Relaxed structures from a DFT study of the reaction O-HfCl3* + tBuOH → O-HfCl2(OtBu)* + HCl (co-reactant's ligand exchange; following O-H* + HfCl4 → O-HfCl3* + HCl; the grafted Hf is bonded to one O and one OH of the surface) on α-cristobalite SiO2(101) with 4.9 single silanols per nm²

They can include metastable forms and reference structures, such as a clean host or a free molecule. Learned potentials proposed many of the starting structures, and made any amorphous part.

A slab (C4Cl3H25HfO65Si32), relaxed in r2SCAN+rVV10 with the first 40 atoms held:
130
Lattice="12.8567 0 0 -2.0524 12.6918 0 0 0 27.5" pbc="T T F"
H 7.08 2.814 6
H 3.353 5.987 6
H -0.375 9.16 6
H 8.755 12.333 6
H 1.73 0.184 6.474
H 10.859 3.357 6.474
H 7.132 6.53 6.474
H 3.405 9.703 6.474
O 5.86 1.102 7.332
O 2.133 4.275 7.332
O 11.262 7.448 7.332
O 7.535 10.621 7.332
Si 6.589 2.542 7.355
Si 2.862 5.715 7.355
Si -0.866 8.888 7.355
Si 8.264 12.061 7.355
Si 2.254 0.295 7.843
O 9.267 0.518 7.773
Si 11.383 3.467 7.843
O 5.539 3.691 7.773
Si 7.656 6.64 7.843
O 1.812 6.864 7.773
Si 3.929 9.813 7.843
O 10.941 10.037 7.773
O 0 2.816 7.898
O 9.129 5.989 7.898
O 5.402 9.162 7.898
O 1.675 12.335 7.898
Si 5.232 0.017 8.345
O 2.383 1.84 8.29
Si 1.505 3.19 8.345
O 11.512 5.013 8.29
Si 10.634 6.363 8.345
O 7.785 8.186 8.29
Si 6.907 9.536 8.345
O 4.058 11.358 8.29
O 7.806 2.577 8.414
O 4.078 5.75 8.414
O 0.351 8.923 8.414
O 9.481 12.096 8.414
Si 1.649 8.063 8.848
Si 9.106 1.719 8.855
O 10.408 2.674 8.864
Si 5.377 4.892 8.852
O 6.68 5.847 8.864
O 2.951 9.021 8.865
Si 10.784 11.239 8.85
O -0.775 12.197 8.863
O 5.243 0.671 9.825
O 1.522 3.839 9.816
O 10.641 7.008 9.825
O 6.915 10.174 9.825
O 5.184 4.308 10.345
O 1.446 7.46 10.331
O 10.623 10.658 10.349
O 8.926 1.15 10.361
O 0.077 2.171 11.24
O 1.752 11.698 11.222
Si 4.582 0.428 11.275
Si 0.855 3.592 11.257
O 9.232 5.321 11.25
Si 9.998 6.747 11.279
O 5.491 8.514 11.282
Si 6.282 9.923 11.284
O -0.166 4.794 11.594
O 5.265 11.129 11.642
O 3.58 1.628 11.666
O 8.964 7.934 11.65
Si 9.417 1.355 11.893
Si 5.682 4.525 11.872
Si 1.949 7.66 11.855
Si -1.74 10.876 11.878
O 10.886 0.739 12.137
O 7.149 3.893 12.093
O 3.418 7.033 12.075
O -0.273 10.26 12.141
O 5.82 6.09 12.231
O 2.093 9.232 12.2
O -1.634 12.442 12.247
O 9.526 2.913 12.289
Si 1.285 10.62 12.341
O 5.755 0.405 12.396
Si 12.435 1.122 12.378
O 2.023 3.624 12.367
Si 8.683 4.288 12.38
O 11.17 6.786 12.389
Si 4.951 7.442 12.38
O 7.477 9.966 12.37
O 8.369 0.562 12.849
Si 3.345 2.791 12.782
O 4.633 3.765 12.839
Si -0.376 5.913 12.75
O 0.905 6.901 12.828
Si 8.793 9.105 12.754
O 10.065 10.093 12.821
Si 5.039 12.274 12.755
O -0.197 1.791 13.845
O 8.837 4.982 13.843
O 1.674 11.259 13.778
O 5.234 8.044 13.852
H 0.696 1.728 14.213
O 2.955 2.176 14.226
H 9.731 5.026 14.206
O -0.721 5.2 14.169
O 4.72 11.558 14.209
H 8.263 7.593 14.322
O 8.57 8.504 14.251
H -0.327 4.34 14.35
H 4.559 8.4 14.445
H 5.539 11.086 14.687
H 3.663 1.919 14.839
H 8.101 12.605 14.773
H 7.124 9.752 14.957
H 9.212 11.237 14.98
Hf 2.746 11.565 15.333
O 6.625 10.468 15.386
C 8.562 11.94 15.504
Cl 5.479 1.139 15.768
Cl 3.538 9.496 16.177
H 9.187 12.54 16.167
H 8.19 0.2 16.321
C 7.497 11.207 16.306
H 8.722 9.479 16.726
Cl 0.983 11.719 16.874
C 6.579 12.18 17.021
C 8.109 10.202 17.267
H 5.78 11.644 17.537
H 9.197 0.054 17.762
H 7.328 9.669 17.81
H 8.749 10.716 17.986

A slab (C4Cl3H25HfO65Si32), relaxed in r2SCAN+rVV10 with the first 40 atoms held:
130
Lattice="12.8567 0 0 -2.0524 12.6918 0 0 0 27.5" pbc="T T F"
H 7.08 2.814 6
H 3.353 5.987 6
H -0.375 9.16 6
H 8.755 12.333 6
H 1.73 0.184 6.474
H 10.859 3.357 6.474
H 7.132 6.53 6.474
H 3.405 9.703 6.474
O 5.86 1.102 7.332
O 2.133 4.275 7.332
O 11.262 7.448 7.332
O 7.535 10.621 7.332
Si 6.589 2.542 7.355
Si 2.862 5.715 7.355
Si -0.866 8.888 7.355
Si 8.264 12.061 7.355
Si 2.254 0.295 7.843
O 9.267 0.518 7.773
Si 11.383 3.467 7.843
O 5.539 3.691 7.773
Si 7.656 6.64 7.843
O 1.812 6.864 7.773
Si 3.929 9.813 7.843
O 10.941 10.037 7.773
O 0 2.816 7.898
O 9.129 5.989 7.898
O 5.402 9.162 7.898
O 1.675 12.335 7.898
Si 5.232 0.017 8.345
O 2.383 1.84 8.29
Si 1.505 3.19 8.345
O 11.512 5.013 8.29
Si 10.634 6.363 8.345
O 7.785 8.186 8.29
Si 6.907 9.536 8.345
O 4.058 11.358 8.29
O 7.806 2.577 8.414
O 4.078 5.75 8.414
O 0.351 8.923 8.414
O 9.481 12.096 8.414
Si 1.65 8.064 8.843
Si 9.107 1.721 8.855
O 10.407 2.676 8.864
Si 5.377 4.892 8.853
O 6.679 5.849 8.863
O 2.952 9.021 8.864
Si 10.785 11.237 8.862
O -0.776 12.199 8.861
O 5.197 0.661 9.826
O 1.517 3.861 9.805
O 10.644 7.007 9.824
O 6.931 10.172 9.825
O 1.454 7.446 10.319
O 8.925 1.162 10.364
O 5.187 4.326 10.355
O 10.65 10.671 10.374
O 0.064 2.2 11.221
Si 0.822 3.632 11.234
O 9.139 5.393 11.245
Si 4.531 0.48 11.286
Si 9.951 6.796 11.261
O 5.42 8.588 11.286
Si 6.241 9.983 11.263
O 1.668 11.775 11.335
O -0.224 4.826 11.538
O 5.243 11.225 11.532
O 3.565 1.724 11.637
O 8.956 8.029 11.576
Si 1.903 7.706 11.848
Si 9.396 1.402 11.898
Si 5.642 4.572 11.892
Si 11.082 10.905 11.927
O 3.372 7.096 12.14
O 10.865 0.811 12.174
O 7.103 3.953 12.169
O 5.778 6.15 12.22
O 2.027 9.277 12.151
O 9.483 2.971 12.261
O -0.318 10.314 12.286
O -1.684 12.48 12.267
O 5.74 0.485 12.365
Si 12.421 1.178 12.386
O 1.977 3.709 12.356
Si 8.648 4.346 12.389
O 11.1 6.798 12.402
Si 4.911 7.498 12.372
O 7.392 10.005 12.398
Si 1.256 10.666 12.456
Si -0.429 5.924 12.713
Si 8.719 9.136 12.739
Si 5.01 12.334 12.682
O 8.345 0.602 12.848
Si 3.29 2.858 12.772
O 0.838 6.932 12.79
O 9.986 10.133 12.839
O 4.569 3.848 12.858
O -0.18 1.892 13.827
O 8.883 5.033 13.848
O 5.085 8.124 13.878
O 1.728 11.194 13.9
O -0.721 5.177 14.129
O 8.35 8.397 14.141
O 4.697 11.509 14.087
H 0.728 1.849 14.168
O 2.855 2.219 14.191
H -0.39 4.276 14.234
H 9.777 4.964 14.208
H 5.991 8.26 14.192
H 8.717 7.521 14.304
H 2.525 6.445 14.553
H 3.524 1.761 14.735
H 5.401 11.406 14.751
H 0.5 7.938 15.004
H 3.699 8.681 14.955
O 2.859 8.995 15.352
Hf 2.826 11.251 15.536
C 2.83 6.568 15.591
Cl 5.19 0.949 15.712
H 3.918 6.517 15.657
C 0.792 7.951 16.053
H 2.422 5.734 16.163
C 2.299 7.864 16.182
H 0.343 7.085 16.542
H 0.403 8.851 16.524
Cl 4.836 10.795 16.87
Cl 1.155 11.267 17.169
C 2.771 8.031 17.614
H 3.859 7.992 17.673
H 2.432 8.974 18.04
H 2.362 7.217 18.216

A slab (C4Cl3H25HfO65Si32), relaxed in r2SCAN+rVV10 with the first 40 atoms held:
130
Lattice="12.8567 0 0 -2.0524 12.6918 0 0 0 27.5" pbc="T T F"
H 7.08 2.814 6
H 3.353 5.987 6
H -0.375 9.16 6
H 8.755 12.333 6
H 1.73 0.184 6.474
H 10.859 3.357 6.474
H 7.132 6.53 6.474
H 3.405 9.703 6.474
O 5.86 1.102 7.332
O 2.133 4.275 7.332
O 11.262 7.448 7.332
O 7.535 10.621 7.332
Si 6.589 2.542 7.355
Si 2.862 5.715 7.355
Si -0.866 8.888 7.355
Si 8.264 12.061 7.355
Si 2.254 0.295 7.843
O 9.267 0.518 7.773
Si 11.383 3.467 7.843
O 5.539 3.691 7.773
Si 7.656 6.64 7.843
O 1.812 6.864 7.773
Si 3.929 9.813 7.843
O 10.941 10.037 7.773
O 0 2.816 7.898
O 9.129 5.989 7.898
O 5.402 9.162 7.898
O 1.675 12.335 7.898
Si 5.232 0.017 8.345
O 2.383 1.84 8.29
Si 1.505 3.19 8.345
O 11.512 5.013 8.29
Si 10.634 6.363 8.345
O 7.785 8.186 8.29
Si 6.907 9.536 8.345
O 4.058 11.358 8.29
O 7.806 2.577 8.414
O 4.078 5.75 8.414
O 0.351 8.923 8.414
O 9.481 12.096 8.414
Si 1.649 8.063 8.847
Si 9.106 1.719 8.856
O 10.408 2.674 8.864
Si 5.377 4.892 8.853
O 6.68 5.847 8.863
O 2.951 9.02 8.865
Si 10.784 11.239 8.85
O -0.775 12.198 8.863
O 5.243 0.671 9.825
O 1.521 3.839 9.816
O 10.642 7.008 9.825
O 6.917 10.173 9.825
O 5.185 4.312 10.347
O 1.441 7.458 10.329
O 10.625 10.655 10.348
O 8.925 1.151 10.362
O 0.084 2.164 11.24
O 9.241 5.312 11.247
O 1.759 11.692 11.222
Si 4.586 0.424 11.275
Si 0.859 3.587 11.259
Si 10.002 6.741 11.278
O 5.501 8.506 11.279
Si 6.287 9.918 11.285
O -0.165 4.786 11.6
O 5.267 11.12 11.645
O 3.582 1.621 11.669
O 8.962 7.923 11.653
Si 9.419 1.35 11.894
Si 5.684 4.525 11.875
Si 1.95 7.654 11.85
Si -1.736 10.868 11.877
O 10.89 0.736 12.133
O 7.152 3.893 12.091
O 3.419 7.025 12.059
O -0.266 10.256 12.138
O 5.82 6.088 12.244
O 2.098 9.225 12.2
O 9.526 2.908 12.297
Si 1.291 10.614 12.341
O -1.633 12.434 12.25
O 5.761 0.403 12.394
Si 12.439 1.116 12.378
O 2.028 3.62 12.367
Si 8.687 4.285 12.38
O 11.174 6.783 12.388
Si 4.949 7.44 12.377
O 7.483 9.962 12.37
Si 3.348 2.787 12.783
O 4.638 3.759 12.841
Si -0.373 5.909 12.752
O 0.91 6.894 12.827
Si 8.796 9.097 12.755
O 10.073 10.079 12.818
Si 5.042 12.268 12.757
O 8.375 0.552 12.851
O -0.196 1.785 13.845
O 8.841 4.985 13.841
O 5.212 8.062 13.844
O 1.681 11.251 13.778
H 0.695 1.718 14.217
O 2.959 2.172 14.229
H 9.734 5.022 14.207
O -0.72 5.202 14.173
O 4.718 11.554 14.21
H 8.293 7.572 14.319
O 8.568 8.493 14.251
H -0.318 4.349 14.365
H 4.529 8.384 14.446
H 5.539 11.079 14.688
H 8.225 12.469 14.688
H 3.666 1.92 14.843
H 7.112 9.735 14.962
H 9.281 11.089 15.053
Hf 2.746 11.571 15.336
O 6.625 10.467 15.376
C 8.629 11.848 15.489
Cl 5.485 1.144 15.767
H 9.24 12.479 16.136
H 8.293 0.271 16.18
Cl 3.545 9.522 16.212
C 7.504 11.209 16.288
H 8.612 9.436 16.824
Cl 0.969 11.741 16.859
C 6.616 12.259 16.925
C 8.036 10.223 17.314
H 5.769 11.79 17.43
H 9.235 0.132 17.666
H 7.215 9.769 17.87
H 8.696 10.735 18.017

A slab (C4Cl3H25HfO65Si32), relaxed in r2SCAN+rVV10 with the first 40 atoms held:
130
Lattice="12.8567 0 0 -2.0524 12.6918 0 0 0 27.5" pbc="T T F"
H 7.08 2.814 6
H 3.353 5.987 6
H -0.375 9.16 6
H 8.755 12.333 6
H 1.73 0.184 6.474
H 10.859 3.357 6.474
H 7.132 6.53 6.474
H 3.405 9.703 6.474
O 5.86 1.102 7.332
O 2.133 4.275 7.332
O 11.262 7.448 7.332
O 7.535 10.621 7.332
Si 6.589 2.542 7.355
Si 2.862 5.715 7.355
Si -0.866 8.888 7.355
Si 8.264 12.061 7.355
Si 2.254 0.294 7.843
O 9.266 0.518 7.774
Si 11.383 3.467 7.843
O 5.539 3.691 7.774
Si 7.656 6.64 7.843
O 1.812 6.864 7.774
Si 3.929 9.813 7.843
O 10.942 10.037 7.774
O 0 2.816 7.898
O 9.129 5.989 7.898
O 5.402 9.162 7.898
O 1.675 12.335 7.898
Si 5.232 0.017 8.345
O 2.383 1.84 8.29
Si 1.505 3.19 8.345
O 11.512 5.013 8.29
Si 10.634 6.363 8.345
O 7.785 8.186 8.29
Si 6.907 9.536 8.345
O 4.058 11.358 8.29
O 7.806 2.577 8.414
O 4.078 5.75 8.414
O 0.351 8.923 8.414
O 9.48 12.096 8.414
Si 1.651 8.064 8.843
Si 9.107 1.72 8.854
O 10.407 2.676 8.865
Si 5.377 4.892 8.854
O 6.678 5.849 8.863
O 2.952 9.021 8.864
Si 10.785 11.237 8.861
O -0.777 12.2 8.86
O 5.2 0.664 9.825
O 1.516 3.861 9.805
O 10.635 7.005 9.827
O 6.931 10.176 9.822
O 1.458 7.449 10.321
O 8.927 1.151 10.359
O 5.188 4.326 10.356
O 10.655 10.665 10.371
O 0.054 2.216 11.229
Si 0.823 3.641 11.237
Si 4.534 0.486 11.284
O 9.141 5.403 11.27
Si 9.952 6.804 11.271
O 5.431 8.586 11.285
Si 6.242 9.987 11.26
O 1.671 11.78 11.332
O -0.215 4.843 11.543
O 5.237 11.223 11.529
O 3.568 1.728 11.635
O 8.963 8.041 11.592
Si 1.914 7.713 11.847
Si 9.402 1.393 11.891
Si 5.648 4.57 11.892
Si -1.762 10.911 11.919
O 3.381 7.099 12.138
O 2.042 9.284 12.147
O 10.871 0.799 12.168
O 9.492 2.964 12.239
O 7.107 3.945 12.164
O 5.786 6.148 12.219
O -1.666 12.488 12.242
O -0.308 10.314 12.283
O 5.743 0.489 12.364
Si 12.424 1.176 12.382
O 1.979 3.712 12.358
Si 8.652 4.335 12.396
O 11.109 6.812 12.406
Si 4.922 7.497 12.371
O 7.395 10.021 12.393
Si 1.265 10.671 12.453
Si -0.42 5.942 12.717
Si 8.725 9.162 12.743
Si 5.012 12.334 12.679
O 8.35 0.598 12.844
Si 3.293 2.861 12.773
O 0.849 6.946 12.795
O 9.997 10.152 12.839
O 4.573 3.85 12.859
O -0.18 1.867 13.834
O 8.883 4.982 13.87
O 5.096 8.124 13.876
O 1.736 11.2 13.897
O -0.714 5.202 14.136
O 4.702 11.51 14.086
H 0.728 1.822 14.173
O 2.861 2.22 14.191
H 9.779 4.917 14.226
H 6.003 8.253 14.193
O 8.34 8.454 14.157
H -0.335 4.326 14.272
H 8.815 7.662 14.425
H 2.554 6.456 14.566
H 3.534 1.766 14.734
H 5.408 11.413 14.748
H 0.519 7.922 15.005
H 3.711 8.693 14.952
O 2.874 9.008 15.354
Hf 2.835 11.264 15.533
C 2.851 6.584 15.607
Cl 5.204 0.962 15.701
H 3.939 6.534 15.68
C 0.808 7.962 16.054
H 2.441 5.751 16.179
C 2.315 7.88 16.189
H 0.417 8.873 16.501
H 0.359 7.108 16.564
Cl 4.84 10.816 16.876
Cl 1.159 11.284 17.163
C 2.782 8.058 17.621
H 3.869 8.03 17.684
H 2.432 8.999 18.041
H 2.378 7.243 18.225

A slab (C4Cl2H24HfO65Si32), relaxed in r2SCAN+rVV10 with the first 40 atoms held:
128
Lattice="12.8567 0 0 -2.0524 12.6918 0 0 0 27.5" pbc="T T F"
H 7.08 2.814 6
H 3.353 5.987 6
H -0.375 9.16 6
H 8.755 12.333 6
H 1.73 0.184 6.474
H 10.859 3.357 6.474
H 7.132 6.53 6.474
H 3.405 9.703 6.474
O 5.86 1.102 7.332
O 2.133 4.275 7.332
O 11.262 7.448 7.332
O 7.535 10.621 7.332
Si 6.589 2.542 7.355
Si 2.862 5.715 7.355
Si -0.866 8.888 7.355
Si 8.264 12.061 7.355
Si 2.254 0.295 7.843
O 9.267 0.518 7.773
Si 11.383 3.467 7.843
O 5.539 3.691 7.773
Si 7.656 6.64 7.843
O 1.812 6.864 7.773
Si 3.929 9.813 7.843
O 10.941 10.037 7.773
O 0 2.816 7.898
O 9.129 5.989 7.898
O 5.402 9.162 7.898
O 1.675 12.335 7.898
Si 5.232 0.017 8.345
O 2.383 1.84 8.29
Si 1.505 3.19 8.345
O 11.512 5.013 8.29
Si 10.634 6.363 8.345
O 7.785 8.186 8.29
Si 6.907 9.536 8.345
O 4.058 11.358 8.29
O 7.806 2.577 8.414
O 4.078 5.75 8.414
O 0.351 8.923 8.414
O 9.481 12.096 8.414
Si 1.645 8.061 8.844
Si 9.105 1.719 8.858
O 10.408 2.673 8.865
Si 5.378 4.896 8.856
O 6.683 5.847 8.863
O 2.951 9.015 8.867
Si 10.783 11.239 8.852
O -0.775 12.198 8.862
O 5.233 0.664 9.827
O 1.53 3.834 9.819
O 10.649 7 9.826
O 6.959 10.163 9.83
O 1.4 7.444 10.314
O 8.916 1.155 10.365
O 5.184 4.367 10.373
O 10.617 10.663 10.351
O 0.057 2.162 11.214
Si 0.845 3.576 11.25
O 5.501 8.482 11.215
O 1.734 11.688 11.23
Si 4.573 0.41 11.275
O 9.228 5.32 11.255
Si 9.995 6.75 11.275
Si 6.306 9.887 11.273
O -0.177 4.779 11.584
O 8.974 7.95 11.624
O 5.273 11.091 11.597
O 3.581 1.618 11.67
Si 1.91 7.645 11.832
Si 9.388 1.346 11.907
Si 5.654 4.564 11.913
Si 11.09 10.879 11.886
O 3.385 7.01 12.001
O 7.124 3.95 12.136
O 10.865 0.75 12.15
O 2.058 9.212 12.175
O -0.301 10.26 12.154
O 9.472 2.904 12.315
Si 4.891 7.482 12.333
O -1.652 12.45 12.251
O 5.762 0.388 12.379
Si 12.416 1.128 12.367
O 1.996 3.587 12.38
Si 8.672 4.305 12.398
O 5.755 6.118 12.36
O 11.165 6.776 12.391
O 7.437 9.893 12.422
Si 1.263 10.607 12.351
Si -0.389 5.89 12.746
Si 5.028 12.226 12.714
O 8.348 0.519 12.846
Si 3.333 2.775 12.785
O 4.605 3.768 12.85
O 0.895 6.876 12.829
Si 8.793 9.071 12.788
O 10.022 10.121 12.825
O 5.007 8.348 13.71
O -0.206 1.827 13.824
O 1.657 11.21 13.788
O 8.861 5.01 13.853
O 4.669 11.414 14.124
H 0.695 1.783 14.176
O 2.971 2.151 14.237
H 9.761 5.036 14.204
O -0.725 5.158 14.158
O 8.688 8.389 14.246
H 5.008 10.5 14.154
H -0.404 4.256 14.278
H 8.455 7.456 14.291
H 4.562 8.087 14.523
H 3.702 1.886 14.819
H -0.894 12.006 14.889
H -0.873 10.324 15.44
Hf 2.637 11.531 15.424
Cl 5.528 1.069 15.747
C -1.092 11.351 15.739
H 10.704 11.416 15.986
Cl 3.584 9.547 16.355
H 1.728 1.182 16.497
O 1.137 11.687 16.528
C -0.235 11.76 16.93
C 1.541 0.51 17.336
H 0.501 0.624 17.646
H -0.158 9.789 17.803
C -0.418 10.806 18.1
H 2.188 0.803 18.164
H -1.456 10.813 18.435
H 0.22 11.1 18.934

A slab (C4Cl2H24HfO65Si32), relaxed in r2SCAN+rVV10 with the first 40 atoms held:
128
Lattice="12.8567 0 0 -2.0524 12.6918 0 0 0 27.5" pbc="T T F"
H 7.08 2.814 6
H 3.353 5.987 6
H -0.375 9.16 6
H 8.755 12.333 6
H 1.73 0.184 6.474
H 10.859 3.357 6.474
H 7.132 6.53 6.474
H 3.405 9.703 6.474
O 5.86 1.102 7.332
O 2.133 4.275 7.332
O 11.262 7.448 7.332
O 7.535 10.621 7.332
Si 6.589 2.542 7.355
Si 2.862 5.715 7.355
Si -0.866 8.888 7.355
Si 8.264 12.061 7.355
Si 2.254 0.295 7.843
O 9.267 0.518 7.773
Si 11.383 3.467 7.843
O 5.539 3.691 7.773
Si 7.656 6.64 7.843
O 1.812 6.864 7.773
Si 3.929 9.813 7.843
O 10.941 10.037 7.773
O 0 2.816 7.898
O 9.129 5.989 7.898
O 5.402 9.162 7.898
O 1.675 12.335 7.898
Si 5.232 0.017 8.345
O 2.383 1.84 8.29
Si 1.505 3.19 8.345
O 11.512 5.013 8.29
Si 10.634 6.363 8.345
O 7.785 8.186 8.29
Si 6.907 9.536 8.345
O 4.058 11.358 8.29
O 7.806 2.577 8.414
O 4.078 5.75 8.414
O 0.351 8.923 8.414
O 9.481 12.096 8.414
Si 1.645 8.061 8.844
Si 9.105 1.719 8.856
O 10.407 2.673 8.865
Si 5.378 4.894 8.855
O 6.682 5.846 8.863
O 2.951 9.016 8.867
Si 10.783 11.239 8.851
O -0.775 12.197 8.862
O 5.24 0.668 9.826
O 1.53 3.836 9.818
O 10.644 6.999 9.827
O 6.955 10.167 9.829
O 1.407 7.442 10.314
O 10.619 10.661 10.349
O 8.912 1.148 10.36
O 5.183 4.351 10.365
O 0.064 2.163 11.213
O 5.525 8.468 11.214
O 1.753 11.68 11.216
Si 4.582 0.408 11.274
Si 0.853 3.577 11.252
O 9.242 5.317 11.271
Si 10.004 6.749 11.284
Si 6.312 9.882 11.277
O -0.167 4.779 11.595
O 8.982 7.947 11.642
O 5.27 11.075 11.618
O 3.58 1.605 11.672
Si 1.928 7.639 11.829
Si 9.397 1.335 11.898
Si 5.665 4.54 11.901
Si -1.753 10.88 11.88
O 3.403 7.005 11.995
O 10.874 0.733 12.125
O 7.137 3.923 12.112
O -0.286 10.259 12.142
O 2.075 9.207 12.171
O -1.636 12.45 12.246
O 9.49 2.892 12.306
O 5.773 6.094 12.339
Si 4.915 7.462 12.327
Si 1.28 10.602 12.336
O 5.768 0.389 12.382
Si 12.421 1.124 12.359
O 2.011 3.589 12.375
Si 8.68 4.287 12.397
O 11.183 6.783 12.39
O 7.453 9.899 12.418
Si 5.032 12.225 12.722
O 8.36 0.51 12.842
Si 3.339 2.765 12.787
O 4.621 3.747 12.846
Si -0.375 5.896 12.751
O 0.914 6.875 12.831
Si 8.809 9.081 12.794
O 10.043 10.123 12.829
O 5.056 8.304 13.711
O -0.218 1.82 13.817
O 1.67 11.208 13.774
O 8.841 4.972 13.863
O 4.669 11.447 14.15
H 0.664 1.732 14.203
O 2.967 2.148 14.236
H 9.738 5.029 14.217
O -0.714 5.176 14.169
H 5.082 10.572 14.246
H -0.371 4.287 14.31
H 8.35 7.539 14.342
O 8.716 8.425 14.267
H 4.568 8.08 14.51
H 3.679 1.856 14.827
H -0.821 12.12 14.867
H -0.385 9.661 15.074
Hf 2.608 11.435 15.449
Cl 5.375 0.979 15.925
C -1.103 12.154 15.922
H 10.679 11.982 15.995
C -0.614 9.701 16.141
H 1.173 0.455 16.316
H 11.189 9.445 16.266
Cl 3.677 9.48 16.317
O 1.067 11.365 16.511
H -0.008 8.956 16.66
C -0.331 11.093 16.696
C -0.618 11.168 18.187
H -1.673 10.969 18.38
H -0.374 12.159 18.57
H -0.021 10.43 18.724

A slab (C4Cl2H24HfO65Si32), relaxed in r2SCAN+rVV10 with the first 40 atoms held:
128
Lattice="12.8567 0 0 -2.0524 12.6918 0 0 0 27.5" pbc="T T F"
H 7.08 2.814 6
H 3.353 5.987 6
H -0.375 9.16 6
H 8.755 12.333 6
H 1.73 0.184 6.474
H 10.859 3.357 6.474
H 7.132 6.53 6.474
H 3.405 9.703 6.474
O 5.86 1.102 7.332
O 2.133 4.275 7.332
O 11.262 7.448 7.332
O 7.535 10.621 7.332
Si 6.589 2.542 7.355
Si 2.862 5.715 7.355
Si -0.866 8.888 7.355
Si 8.264 12.061 7.355
Si 2.254 0.295 7.843
O 9.267 0.518 7.773
Si 11.383 3.467 7.843
O 5.539 3.691 7.773
Si 7.656 6.64 7.843
O 1.812 6.864 7.773
Si 3.929 9.813 7.843
O 10.941 10.037 7.773
O 0 2.816 7.898
O 9.129 5.989 7.898
O 5.402 9.162 7.898
O 1.675 12.335 7.898
Si 5.232 0.017 8.345
O 2.383 1.84 8.29
Si 1.505 3.19 8.345
O 11.512 5.013 8.29
Si 10.634 6.363 8.345
O 7.785 8.186 8.29
Si 6.907 9.536 8.345
O 4.058 11.358 8.29
O 7.806 2.577 8.414
O 4.078 5.75 8.414
O 0.351 8.923 8.414
O 9.481 12.096 8.414
Si 1.646 8.063 8.846
Si 9.106 1.719 8.854
O 10.407 2.674 8.865
Si 5.378 4.895 8.853
O 6.682 5.848 8.863
O 2.952 9.016 8.866
Si 10.783 11.238 8.852
O -0.774 12.196 8.862
O 5.24 0.656 9.828
O 1.537 3.829 9.823
O 10.641 6.997 9.828
O 6.945 10.169 9.829
O 1.411 7.458 10.323
O 10.611 10.661 10.348
O 8.918 1.145 10.358
O 5.186 4.349 10.361
O 0.07 2.161 11.222
O 5.509 8.477 11.218
Si 4.578 0.414 11.276
Si 0.861 3.574 11.261
O 9.229 5.325 11.277
Si 9.998 6.753 11.285
Si 6.303 9.887 11.277
O 1.754 11.683 11.259
O 3.585 1.624 11.647
O -0.158 4.78 11.592
O 8.978 7.954 11.638
O 5.264 11.083 11.623
Si 1.923 7.649 11.843
Si 9.412 1.342 11.89
Si 5.664 4.547 11.896
Si -1.759 10.875 11.88
O 3.396 7.01 12.011
O 10.884 0.737 12.127
O 7.131 3.921 12.121
O -0.294 10.242 12.127
O 2.073 9.214 12.204
O -1.63 12.443 12.243
O 9.493 2.899 12.297
O 5.775 6.102 12.329
Si 4.91 7.466 12.333
O 5.772 0.412 12.378
Si 12.434 1.118 12.367
O 2.009 3.582 12.398
Si 8.675 4.289 12.4
O 11.177 6.777 12.389
O 7.442 9.902 12.417
Si 1.259 10.6 12.367
Si 5.037 12.249 12.708
O 8.371 0.521 12.836
Si 3.345 2.759 12.79
O 4.614 3.763 12.84
Si -0.378 5.893 12.751
O 0.906 6.878 12.834
Si 8.799 9.085 12.794
O 10.032 10.126 12.825
O 5.065 8.298 13.722
O -0.205 1.805 13.828
O 1.602 11.206 13.822
O 8.833 4.953 13.875
H 0.671 1.701 14.223
O 3.034 2.11 14.233
H 9.733 5.06 14.209
O -0.722 5.165 14.163
O 4.675 11.505 14.159
H -0.377 4.276 14.304
O 8.703 8.429 14.264
H 5.1 10.643 14.304
H 8.26 7.582 14.355
H 4.565 8.091 14.518
H 3.761 1.655 14.712
H 6.131 3.096 14.815
H 7.428 1.893 14.904
Hf 2.652 11.558 15.401
O 5.078 0.763 15.473
C 6.737 2.497 15.495
H 7.324 3.174 16.118
Cl 3.808 9.669 16.342
C 5.852 1.615 16.36
H 4.261 3.071 16.518
H 7.37 0.1 16.67
Cl 0.956 11.561 17.027
C 4.864 2.44 17.172
C 6.682 0.709 17.262
H 4.198 1.787 17.738
H 6.035 0.055 17.855
H 5.4 3.084 17.871
H 7.277 1.298 17.961
